Relaxed surfaces of Ti3Al (P63/mmc)

Miller indices refer to the conventional cell with roughly a = 5.7 Å, c = 4.6 Å. A slab's termination, or an adsorbate's site, needn't be the most stable one. Unless it was free, the lattice is the bulk crystal's, which may come from another functional.

A (0001) slab with Al3Ti beyond the crystal's formula (Al12Ti28), relaxed in r2SCAN:
40
Lattice="5.747 0 0 0 9.9542 0 0 0 28.5927" pbc="T T F"
Al 0 6.723 9.597
Al 0 1.788 9.671
Al 2.874 1.772 9.681
Ti 1.423 4.207 9.716
Ti 4.324 4.207 9.716
Ti 2.874 6.781 9.729
Ti 1.487 9.199 9.76
Ti 4.26 9.199 9.76
Ti 1.407 5.876 11.944
Ti 4.34 5.876 11.944
Ti 1.466 0.9 11.967
Ti 4.281 0.9 11.967
Al 0 3.379 11.976
Ti 2.874 3.415 11.998
Ti 0 8.319 11.956
Al 2.874 8.359 12.004
Al 2.874 1.725 14.296
Ti 0 1.757 14.296
Ti 1.397 4.207 14.296
Ti 4.35 4.207 14.296
Al 0 6.704 14.296
Ti 2.874 6.726 14.296
Ti 1.47 9.167 14.296
Ti 4.277 9.167 14.296
Ti 1.466 0.9 16.625
Ti 4.281 0.9 16.625
Al 0 3.379 16.617
Ti 2.874 3.415 16.595
Ti 1.407 5.876 16.648
Ti 4.34 5.876 16.648
Ti 0 8.319 16.636
Al 2.874 8.359 16.589
Ti 1.487 9.199 18.833
Ti 4.26 9.199 18.833
Al 0 1.788 18.921
Al 2.874 1.772 18.912
Ti 1.423 4.207 18.876
Ti 4.324 4.207 18.876
Ti 2.874 6.781 18.863
Al 0 6.723 18.996

A (0001) slab with Al3Ti beyond the crystal's formula (Al8Ti16), relaxed in r2SCAN:
24
Lattice="5.747 0 0 -2.8735 4.9771 0 0 0 26.2773" pbc="T T F"
Al 2.874 3.171 7.307
Ti 1.446 0.749 7.433
Ti 4.301 0.749 7.433
Al 0 3.191 7.351
Ti -1.403 4.092 9.63
Ti 1.403 4.092 9.63
Ti 0 1.597 9.722
Al 2.874 1.609 9.663
Ti 2.874 3.276 11.909
Ti 1.473 0.823 12.015
Ti 4.274 0.823 12.015
Al 0 3.294 11.98
Al 2.874 1.684 14.297
Ti -1.401 4.154 14.262
Ti 1.401 4.154 14.262
Ti 0 1.701 14.369
Ti 1.471 0.885 16.648
Ti 4.277 0.885 16.648
Al 0 3.368 16.614
Ti 2.874 3.38 16.556
Ti -1.427 4.228 18.844
Ti 1.427 4.228 18.844
Al 2.874 1.786 18.926
Al 0 1.806 18.97

A (0001) slab with Al8 beyond the crystal's formula (Al16Ti24), relaxed in r2SCAN:
40
Lattice="5.747 0 0 0 9.9542 0 0 0 23.9618" pbc="T T F"
Al 4.269 0.891 7.279
Al 1.381 5.822 7.336
Al 2.797 8.337 7.33
Ti 1.439 0.831 7.418
Al 0.018 3.342 7.383
Ti 2.879 3.378 7.438
Al 4.368 5.818 7.352
Ti 5.743 8.292 7.447
Al 2.894 1.639 9.643
Ti 2.889 6.669 9.644
Ti 4.286 9.109 9.636
Ti 0.023 1.674 9.657
Ti 1.475 4.071 9.7
Ti 4.299 4.13 9.708
Al 0.008 6.601 9.681
Ti 1.421 9.096 9.702
Ti 1.486 0.847 11.981
Ti 4.315 0.82 11.981
Ti 2.873 3.232 11.981
Al 0.01 3.3 11.981
Ti 1.439 5.815 11.981
Ti 4.322 5.831 11.981
Ti 5.737 8.239 11.981
Al 2.881 8.277 11.981
Al 2.894 1.639 14.319
Ti 0.023 1.674 14.304
Ti 1.475 4.071 14.262
Ti 4.299 4.13 14.254
Al 0.008 6.601 14.281
Ti 2.889 6.669 14.318
Ti 1.421 9.096 14.26
Ti 4.286 9.109 14.326
Ti 1.439 0.831 16.544
Ti 2.879 3.378 16.524
Ti 5.743 8.292 16.515
Al 0.018 3.342 16.579
Al 1.381 5.822 16.625
Al 4.368 5.818 16.61
Al 2.797 8.337 16.632
Al 4.269 0.891 16.683

A (0001) slab with Ti8 beyond the crystal's formula (Al8Ti32), relaxed in r2SCAN:
40
Lattice="5.747 0 0 0 9.9542 0 0 0 23.9618" pbc="T T F"
Ti 2.874 8.291 7.229
Al 0 3.323 7.298
Ti 1.522 0.865 7.425
Ti 4.225 0.865 7.425
Ti 2.874 3.246 7.438
Ti 1.382 5.85 7.448
Ti 4.365 5.85 7.448
Ti 0 8.222 7.451
Ti 0 1.684 9.612
Ti 1.414 4.139 9.632
Ti 4.333 4.139 9.632
Ti 2.874 6.669 9.623
Ti 1.47 9.103 9.603
Ti 4.277 9.103 9.603
Al 2.874 1.669 9.698
Al 0 6.623 9.705
Ti 1.464 0.852 11.981
Ti 4.283 0.852 11.981
Al 0 3.308 11.981
Ti 2.874 3.284 11.981
Ti 1.398 5.815 11.981
Ti 4.35 5.815 11.981
Ti 0 8.246 11.981
Al 2.874 8.299 11.981
Ti 0 1.684 14.35
Al 2.874 1.669 14.264
Ti 1.414 4.139 14.33
Ti 4.333 4.139 14.33
Al 0 6.623 14.257
Ti 2.874 6.669 14.339
Ti 1.47 9.103 14.359
Ti 4.277 9.103 14.359
Ti 1.522 0.865 16.537
Ti 4.225 0.865 16.537
Ti 2.874 3.246 16.524
Ti 1.382 5.85 16.513
Ti 4.365 5.85 16.513
Ti 0 8.222 16.511
Al 0 3.323 16.664
Ti 2.874 8.291 16.733

A (0001) slab with Al6Ti2 beyond the crystal's formula (Al10Ti14), relaxed in r2SCAN:
24
Lattice="5.747 0 0 -2.8735 4.9771 0 0 0 26.2773" pbc="T T F"
Al 4.201 0.819 7.28
Al 2.81 3.228 7.28
Al -0.126 3.245 7.354
Ti 1.336 0.771 7.458
Ti 1.332 4.087 9.634
Ti -0.012 1.618 9.721
Al 2.836 1.637 9.653
Ti -1.478 4.158 9.721
Ti 4.258 0.803 11.92
Ti 2.824 3.286 11.92
Ti 1.461 0.843 12.03
Al -0.034 3.298 11.993
Ti 1.413 4.134 14.247
Al 2.908 1.679 14.284
Ti 0.049 1.691 14.357
Ti -1.385 4.175 14.357
Ti 4.352 0.819 16.556
Ti 1.541 0.89 16.643
Al 0.038 3.34 16.624
Ti 2.885 3.359 16.556
Ti 1.537 4.206 18.82
Al 3 1.732 18.923
Al 0.064 1.749 18.998
Al -1.327 4.158 18.998
